Relaxed structures from a DFT study of the etch step (*Si)2SiF2 + H2O(g) → (*Si)SiF2(OH) + *SiH (H2O breaking the Si-Si back bond; once the site has reacted with 1 HF) on Si(100)-(2×1), with one H on each dimer atom

They can include metastable forms and reference structures, such as a clean host or a free molecule. Learned potentials proposed many of the starting structures, and made any amorphous part.

A slab (F2H26OSi56), relaxed in r2SCAN+rVV10 with the first 32 atoms held:
85
Lattice="10.8715 0 0 0 10.8715 0 0 0 25" pbc="T T F"
H 0.806 0.806 6.005
H 6.239 0.804 6
H 1.912 1.912 6.005
H 7.35 1.914 6
H 3.524 3.524 6.005
H 8.957 3.522 6
H 4.63 4.63 6.005
H 10.068 4.632 6
H 0.804 6.239 6
H 6.242 6.242 6.005
H 7.348 7.348 6.005
H 1.914 7.35 6
H 3.522 8.957 6
H 8.959 8.959 6.005
H 4.632 10.068 6
H 10.066 10.066 6.005
Si 0 0 6.928
Si 5.436 0 6.928
Si 2.718 2.718 6.928
Si 8.154 2.718 6.928
Si 0 5.436 6.928
Si 5.436 5.436 6.928
Si 2.718 8.154 6.928
Si 8.154 8.154 6.928
Si 4.077 1.359 8.287
Si 9.513 1.359 8.287
Si 1.359 4.077 8.287
Si 6.795 4.077 8.287
Si 4.077 6.795 8.287
Si 9.513 6.795 8.287
Si 1.359 9.513 8.287
Si 6.795 9.513 8.287
Si 2.732 0 9.644
Si 8.131 0.023 9.642
Si 5.46 2.692 9.645
Si 10.869 2.734 9.646
Si 8.165 5.418 9.64
Si 2.69 5.461 9.644
Si 0.021 8.129 9.642
Si 5.42 8.157 9.643
Si 4.069 4.073 10.915
Si 9.513 9.512 10.916
Si 1.388 1.391 10.97
Si 9.517 4.079 11.045
Si 6.78 6.77 10.952
Si 4.073 9.514 11.034
Si 6.799 1.359 11.083
Si 1.349 6.789 11.085
Si 0.006 0.002 12.231
Si 8.151 8.15 12.236
Si 2.751 2.774 12.318
Si 5.413 5.383 12.275
Si 2.715 8.183 12.439
Si 5.419 10.848 12.442
Si 8.188 2.73 12.454
Si 10.836 5.43 12.472
Si 9.598 1.287 13.714
Si 4.028 1.393 13.732
Si 6.754 4.117 13.735
Si 4.159 6.773 13.68
Si 9.424 6.87 13.737
Si 6.863 9.447 13.706
Si 1.28 9.583 13.718
Si 1.365 4.019 13.774
Si 2.218 0.485 14.945
Si 7.62 5.954 14.94
Si 5.934 7.671 14.934
Si 10.345 8.678 14.932
Si 8.651 10.375 14.919
Si 0.506 2.18 14.977
Si 2.665 5.549 14.993
Si 5.574 2.569 15.055
H 6.592 1.563 15.48
F 1.738 6.703 15.632
H 2.591 0.095 16.336
H 4.997 3.149 16.29
F 3.348 4.881 16.271
H 5.54 8.04 16.325
H 10.677 8.344 16.35
H 8.288 10.736 16.321
H 0.12 2.475 16.382
H 7.93 5.606 16.36
O 10.699 5.087 16.571
H 0.02 6.027 16.65
H 9.819 4.977 16.945

A slab (F2H26OSi56), relaxed in r2SCAN+rVV10 with the first 32 atoms held:
85
Lattice="10.8715 0 0 0 10.8715 0 0 0 25" pbc="T T F"
H 0.806 0.806 6.005
H 6.239 0.804 6
H 1.912 1.912 6.005
H 7.35 1.914 6
H 3.524 3.524 6.005
H 8.957 3.522 6
H 4.63 4.63 6.005
H 10.068 4.632 6
H 0.804 6.239 6
H 6.242 6.242 6.005
H 7.348 7.348 6.005
H 1.914 7.35 6
H 3.522 8.957 6
H 8.959 8.959 6.005
H 4.632 10.068 6
H 10.066 10.066 6.005
Si 0 0 6.928
Si 5.436 0 6.928
Si 2.718 2.718 6.928
Si 8.154 2.718 6.928
Si 0 5.436 6.928
Si 5.436 5.436 6.928
Si 2.718 8.154 6.928
Si 8.154 8.154 6.928
Si 4.077 1.359 8.287
Si 9.513 1.359 8.287
Si 1.359 4.077 8.287
Si 6.795 4.077 8.287
Si 4.077 6.795 8.287
Si 9.513 6.795 8.287
Si 1.359 9.513 8.287
Si 6.795 9.513 8.287
Si 2.732 -0.001 9.643
Si 8.131 0.022 9.642
Si 5.46 2.692 9.645
Si 10.869 2.735 9.646
Si 8.164 5.418 9.641
Si 2.69 5.461 9.644
Si 0.021 8.13 9.642
Si 5.42 8.157 9.643
Si 4.07 4.074 10.915
Si 9.512 9.511 10.917
Si 1.387 1.389 10.968
Si 9.516 4.079 11.044
Si 6.779 6.77 10.955
Si 4.074 9.513 11.035
Si 6.799 1.359 11.084
Si 1.35 6.791 11.085
Si 0.005 0.001 12.229
Si 8.152 8.148 12.239
Si 2.754 2.77 12.314
Si 5.413 5.382 12.277
Si 2.717 8.183 12.441
Si 5.421 10.846 12.443
Si 8.185 2.732 12.454
Si 10.833 5.433 12.469
Si 9.594 1.286 13.712
Si 4.032 1.394 13.732
Si 6.759 4.123 13.737
Si 4.163 6.776 13.685
Si 9.421 6.868 13.743
Si 6.863 9.444 13.709
Si 1.278 9.583 13.717
Si 1.365 4.017 13.763
Si 2.22 0.485 14.94
Si 5.945 7.662 14.94
Si 10.346 8.677 14.936
Si 8.652 10.374 14.92
Si 0.506 2.178 14.967
Si 2.657 5.55 14.983
Si 7.631 5.944 14.962
Si 5.57 2.581 15.054
H 6.579 1.581 15.512
F 1.707 6.702 15.604
H 2.589 0.098 16.334
H 4.971 3.177 16.271
F 3.305 4.9 16.292
H 5.543 8.041 16.326
H 8.291 10.741 16.321
H 0.124 2.48 16.372
H 7.957 5.588 16.369
H 10.681 8.353 16.353
O 10.631 5.109 16.761
H 0.185 5.973 16.788
H 10.796 4.722 17.625

A slab (F2H26OSi56), relaxed in r2SCAN+rVV10 with the first 32 atoms held:
85
Lattice="10.8715 0 0 0 10.8715 0 0 0 25" pbc="T T F"
H 0.806 0.806 6.005
H 6.239 0.804 6
H 1.912 1.912 6.005
H 7.35 1.914 6
H 3.524 3.524 6.005
H 8.957 3.522 6
H 4.63 4.63 6.005
H 10.068 4.632 6
H 0.804 6.239 6
H 6.242 6.242 6.005
H 7.348 7.348 6.005
H 1.914 7.35 6
H 3.522 8.957 6
H 8.959 8.959 6.005
H 4.632 10.068 6
H 10.066 10.066 6.005
Si 0 0 6.928
Si 5.436 0 6.928
Si 2.718 2.718 6.928
Si 8.154 2.718 6.928
Si 0 5.436 6.928
Si 5.436 5.436 6.928
Si 2.718 8.154 6.928
Si 8.154 8.154 6.928
Si 4.077 1.359 8.287
Si 9.513 1.359 8.287
Si 1.359 4.077 8.287
Si 6.795 4.077 8.287
Si 4.077 6.795 8.287
Si 9.513 6.795 8.287
Si 1.359 9.513 8.287
Si 6.795 9.513 8.287
Si 2.731 0 9.644
Si 8.131 0.023 9.642
Si 5.459 2.692 9.645
Si 10.869 2.734 9.646
Si 8.165 5.418 9.64
Si 2.69 5.461 9.644
Si 0.021 8.129 9.642
Si 5.42 8.157 9.642
Si 4.069 4.073 10.915
Si 9.513 9.512 10.916
Si 1.388 1.391 10.97
Si 9.517 4.079 11.045
Si 6.78 6.77 10.952
Si 4.073 9.514 11.034
Si 6.799 1.359 11.083
Si 1.349 6.79 11.085
Si 0.006 0.002 12.231
Si 8.151 8.15 12.236
Si 2.751 2.774 12.319
Si 5.413 5.383 12.274
Si 2.715 8.183 12.439
Si 5.419 10.848 12.442
Si 8.188 2.729 12.453
Si 10.836 5.429 12.472
Si 9.599 1.288 13.716
Si 4.028 1.393 13.733
Si 6.753 4.116 13.734
Si 4.159 6.773 13.68
Si 9.425 6.87 13.737
Si 6.863 9.447 13.706
Si 1.28 9.584 13.718
Si 1.365 4.019 13.774
Si 2.218 0.485 14.945
Si 7.618 5.955 14.937
Si 5.934 7.671 14.934
Si 10.346 8.678 14.932
Si 8.652 10.375 14.92
Si 0.506 2.18 14.979
Si 2.666 5.548 14.993
Si 5.574 2.569 15.055
H 6.592 1.563 15.48
F 1.739 6.702 15.633
H 2.59 0.096 16.337
H 4.997 3.15 16.29
F 3.349 4.88 16.271
H 5.543 8.037 16.327
H 10.677 8.344 16.35
H 8.288 10.736 16.321
H 0.121 2.475 16.384
H 7.929 5.607 16.358
O 10.686 5.089 16.57
H 0.041 6.022 16.649
H 9.784 5.022 16.896

A slab (F2H26OSi56), relaxed in r2SCAN+rVV10 with the first 32 atoms held:
85
Lattice="10.8715 0 0 0 10.8715 0 0 0 25" pbc="T T F"
H 0.806 0.806 6.005
H 6.239 0.804 6
H 1.912 1.912 6.005
H 7.35 1.914 6
H 3.524 3.524 6.005
H 8.957 3.522 6
H 4.63 4.63 6.005
H 10.068 4.632 6
H 0.804 6.239 6
H 6.242 6.242 6.005
H 7.348 7.348 6.005
H 1.914 7.35 6
H 3.522 8.957 6
H 8.959 8.959 6.005
H 4.632 10.068 6
H 10.066 10.066 6.005
Si 0 0 6.928
Si 5.436 0 6.928
Si 2.718 2.718 6.928
Si 8.154 2.718 6.928
Si 0 5.436 6.928
Si 5.436 5.436 6.928
Si 2.718 8.154 6.928
Si 8.154 8.154 6.928
Si 4.077 1.359 8.287
Si 9.513 1.359 8.287
Si 1.359 4.077 8.287
Si 6.795 4.077 8.287
Si 4.077 6.795 8.287
Si 9.513 6.795 8.287
Si 1.359 9.513 8.287
Si 6.795 9.513 8.287
Si 8.13 0.022 9.64
Si 0 2.733 9.648
Si 5.451 2.691 9.646
Si 8.174 5.414 9.621
Si 2.692 5.458 9.646
Si 0.026 8.122 9.641
Si 5.413 8.168 9.641
Si 2.729 0.006 9.664
Si 4.082 4.088 10.925
Si 6.815 6.793 10.909
Si 9.525 9.517 10.904
Si 1.398 1.422 11.001
Si 9.503 4.07 11.032
Si 6.782 1.348 11.078
Si 1.347 6.776 11.091
Si 4.055 9.496 11.062
Si 5.476 5.411 12.219
Si 8.156 8.165 12.223
Si 0.017 10.864 12.225
Si 8.176 2.71 12.437
Si 2.769 2.819 12.37
Si 10.806 5.425 12.456
Si 2.707 8.142 12.481
Si 5.407 10.844 12.458
Si 9.543 1.229 13.684
Si 6.781 4.138 13.701
Si 4.225 6.745 13.654
Si 9.42 6.884 13.721
Si 6.843 9.422 13.707
Si 1.271 9.57 13.731
Si 4.019 1.397 13.759
Si 1.277 4.003 13.793
H 3.563 5.675 14.453
Si 0.425 2.118 14.929
Si 5.958 7.636 14.947
Si 8.617 10.347 14.92
Si 2.192 0.483 14.952
Si 5.482 2.714 15.037
Si 7.662 5.936 14.954
Si 10.334 8.672 14.95
F 1.804 6.817 15.589
H 6.396 1.835 15.822
Si 1.552 5.246 15.758
H 4.746 3.522 16.055
H 0.05 2.468 16.328
H 8.039 5.556 16.344
H 5.545 8.021 16.327
H 8.247 10.751 16.307
H 2.549 0.115 16.353
F 0.084 5.23 16.377
H 10.654 8.336 16.363
H 3.37 4.307 16.689
O 2.504 4.657 16.923

A slab (F2H26OSi56), relaxed in r2SCAN+rVV10 with the first 32 atoms held:
85
Lattice="10.8715 0 0 0 10.8715 0 0 0 25" pbc="T T F"
H 0.806 0.806 6.005
H 6.239 0.804 6
H 1.912 1.912 6.005
H 7.35 1.914 6
H 3.524 3.524 6.005
H 8.957 3.522 6
H 4.63 4.63 6.005
H 10.068 4.632 6
H 0.804 6.239 6
H 6.242 6.242 6.005
H 7.348 7.348 6.005
H 1.914 7.35 6
H 3.522 8.957 6
H 8.959 8.959 6.005
H 4.632 10.068 6
H 10.066 10.066 6.005
Si 0 0 6.928
Si 5.436 0 6.928
Si 2.718 2.718 6.928
Si 8.154 2.718 6.928
Si 0 5.436 6.928
Si 5.436 5.436 6.928
Si 2.718 8.154 6.928
Si 8.154 8.154 6.928
Si 4.077 1.359 8.287
Si 9.513 1.359 8.287
Si 1.359 4.077 8.287
Si 6.795 4.077 8.287
Si 4.077 6.795 8.287
Si 9.513 6.795 8.287
Si 1.359 9.513 8.287
Si 6.795 9.513 8.287
Si 8.13 0.023 9.64
Si 5.451 2.691 9.645
Si 8.174 5.414 9.622
Si 2.693 5.457 9.645
Si 0.025 8.121 9.641
Si 5.413 8.168 9.64
Si 2.728 0.008 9.665
Si 0 2.734 9.65
Si 4.083 4.088 10.927
Si 6.814 6.791 10.908
Si 9.524 9.517 10.904
Si 1.397 1.424 11.004
Si 9.5 4.066 11.035
Si 6.784 1.35 11.079
Si 1.345 6.775 11.088
Si 4.058 9.499 11.059
Si 5.48 5.407 12.22
Si 8.152 8.167 12.22
Si 0.016 10.864 12.227
Si 8.171 2.712 12.445
Si 2.773 2.819 12.375
Si 10.806 5.422 12.456
Si 2.708 8.142 12.471
Si 5.407 10.848 12.456
Si 4.221 6.744 13.645
Si 9.546 1.231 13.688
Si 6.766 4.126 13.715
Si 9.413 6.876 13.714
Si 6.84 9.423 13.706
Si 1.278 9.569 13.728
Si 4.03 1.401 13.762
Si 1.279 4.006 13.8
H 3.55 5.674 14.433
Si 2.202 0.481 14.947
Si 0.432 2.114 14.935
Si 7.647 5.938 14.946
Si 5.947 7.639 14.942
Si 10.33 8.673 14.93
Si 8.612 10.349 14.921
Si 5.45 2.733 15.073
F 1.889 6.824 15.673
H 6.377 1.847 15.837
Si 1.537 5.263 15.752
H 4.674 3.538 16.052
H 2.551 0.11 16.349
H 0.062 2.448 16.339
H 8.021 5.583 16.347
H 5.535 8.023 16.323
H 10.648 8.329 16.349
H 8.256 10.735 16.317
O 0.049 5.204 16.414
F 2.594 4.659 16.771
H 10.592 6.002 16.841

A slab (F2H26OSi56), relaxed in r2SCAN+rVV10 with the first 32 atoms held:
85
Lattice="10.8715 0 0 0 10.8715 0 0 0 25" pbc="T T F"
H 0.806 0.806 6.005
H 6.239 0.804 6
H 1.912 1.912 6.005
H 7.35 1.914 6
H 3.524 3.524 6.005
H 8.957 3.522 6
H 4.63 4.63 6.005
H 10.068 4.632 6
H 0.804 6.239 6
H 6.242 6.242 6.005
H 7.348 7.348 6.005
H 1.914 7.35 6
H 3.522 8.957 6
H 8.959 8.959 6.005
H 4.632 10.068 6
H 10.066 10.066 6.005
Si 0 0 6.928
Si 5.436 0 6.928
Si 2.718 2.718 6.928
Si 8.154 2.718 6.928
Si 0 5.436 6.928
Si 5.436 5.436 6.928
Si 2.718 8.154 6.928
Si 8.154 8.154 6.928
Si 4.077 1.359 8.287
Si 9.513 1.359 8.287
Si 1.359 4.077 8.287
Si 6.795 4.077 8.287
Si 4.077 6.795 8.287
Si 9.513 6.795 8.287
Si 1.359 9.513 8.287
Si 6.795 9.513 8.287
Si 8.13 0.022 9.64
Si -0.001 2.734 9.649
Si 5.452 2.691 9.645
Si 8.174 5.414 9.623
Si 2.692 5.458 9.645
Si 0.026 8.122 9.641
Si 5.414 8.167 9.64
Si 2.729 0.007 9.664
Si 4.084 4.089 10.924
Si 6.814 6.791 10.91
Si 9.524 9.517 10.904
Si 1.397 1.423 11.001
Si 9.501 4.069 11.036
Si 6.784 1.348 11.078
Si 1.347 6.776 11.09
Si 4.057 9.497 11.059
Si 5.475 5.411 12.222
Si 8.156 8.164 12.223
Si 0.016 10.864 12.226
Si 8.171 2.714 12.443
Si 2.775 2.817 12.368
Si 10.806 5.425 12.458
Si 2.708 8.142 12.475
Si 5.41 10.842 12.454
Si 9.539 1.228 13.685
Si 6.769 4.133 13.711
Si 4.219 6.745 13.653
Si 9.416 6.88 13.723
Si 6.842 9.419 13.706
Si 1.269 9.564 13.727
Si 4.03 1.398 13.753
Si 1.286 4.006 13.792
H 3.546 5.681 14.447
Si 2.201 0.478 14.936
Si 0.433 2.113 14.917
Si 5.951 7.635 14.946
Si 10.333 8.669 14.949
Si 8.616 10.343 14.921
Si 7.653 5.936 14.955
Si 5.454 2.73 15.058
F 1.837 6.804 15.669
H 6.37 1.848 15.839
Si 1.53 5.243 15.765
H 4.673 3.538 16.036
H 2.551 0.121 16.344
H 0.078 2.464 16.325
F 0.023 5.238 16.301
H 8.03 5.563 16.347
H 5.54 8.026 16.326
H 8.248 10.747 16.309
H 10.658 8.334 16.361
O 2.523 4.719 16.933
H 2.633 3.777 17.071

A slab (F2H26OSi56), relaxed in r2SCAN+rVV10 with the first 32 atoms held:
85
Lattice="10.8715 0 0 0 10.8715 0 0 0 25" pbc="T T F"
H 0.806 0.806 6.006
H 6.239 0.804 6
H 1.912 1.912 6.006
H 7.35 1.914 6
H 3.524 3.524 6.006
H 8.957 3.522 6
H 4.63 4.63 6.006
H 10.068 4.632 6
H 0.804 6.239 6
H 6.242 6.242 6.006
H 7.348 7.348 6.006
H 1.914 7.35 6
H 3.522 8.957 6
H 8.959 8.959 6.006
H 4.632 10.068 6
H 10.066 10.066 6.006
Si 0 0 6.928
Si 5.436 0 6.928
Si 2.718 2.718 6.928
Si 8.154 2.718 6.928
Si 0 5.436 6.928
Si 5.436 5.436 6.928
Si 2.718 8.154 6.928
Si 8.154 8.154 6.928
Si 4.077 1.359 8.287
Si 9.513 1.359 8.287
Si 1.359 4.077 8.287
Si 6.795 4.077 8.287
Si 4.077 6.795 8.287
Si 9.513 6.795 8.287
Si 1.359 9.513 8.287
Si 6.795 9.513 8.287
Si 8.128 0.024 9.64
Si 0 2.734 9.648
Si 5.451 2.692 9.647
Si 8.177 5.414 9.622
Si 2.693 5.457 9.646
Si 0.026 8.123 9.641
Si 5.414 8.169 9.64
Si 2.729 0.007 9.665
Si 4.084 4.09 10.927
Si 6.815 6.791 10.906
Si 9.524 9.518 10.902
Si 1.4 1.427 11.001
Si 9.503 4.068 11.035
Si 6.782 1.348 11.079
Si 1.348 6.776 11.088
Si 4.056 9.496 11.061
Si 5.477 5.415 12.22
Si 8.152 8.167 12.22
Si 0.014 10.869 12.22
Si 8.17 2.715 12.439
Si 2.773 2.819 12.375
Si 10.811 5.424 12.456
Si 2.71 8.137 12.476
Si 5.404 10.846 12.458
Si 9.543 1.235 13.68
Si 6.767 4.131 13.707
Si 4.214 6.734 13.658
Si 9.411 6.873 13.713
Si 6.832 9.415 13.706
Si 1.278 9.575 13.716
Si 4.03 1.404 13.764
Si 1.283 4.01 13.8
H 3.552 5.638 14.418
Si 2.197 0.485 14.943
Si 0.428 2.118 14.928
Si 10.319 8.685 14.906
Si 8.603 10.356 14.914
Si 7.653 5.931 14.951
Si 5.946 7.627 14.95
Si 5.459 2.734 15.068
H 6.392 1.843 15.818
Si 1.587 5.229 15.776
O 1.995 6.81 15.793
H 4.692 3.534 16.057
H 2.541 0.104 16.345
H 0.051 2.459 16.329
H 8.044 5.559 16.34
H 1.393 7.377 16.29
H 5.544 8.021 16.331
H 10.65 8.349 16.33
H 8.255 10.742 16.312
F 0.126 5.192 16.43
F 2.521 4.445 16.793
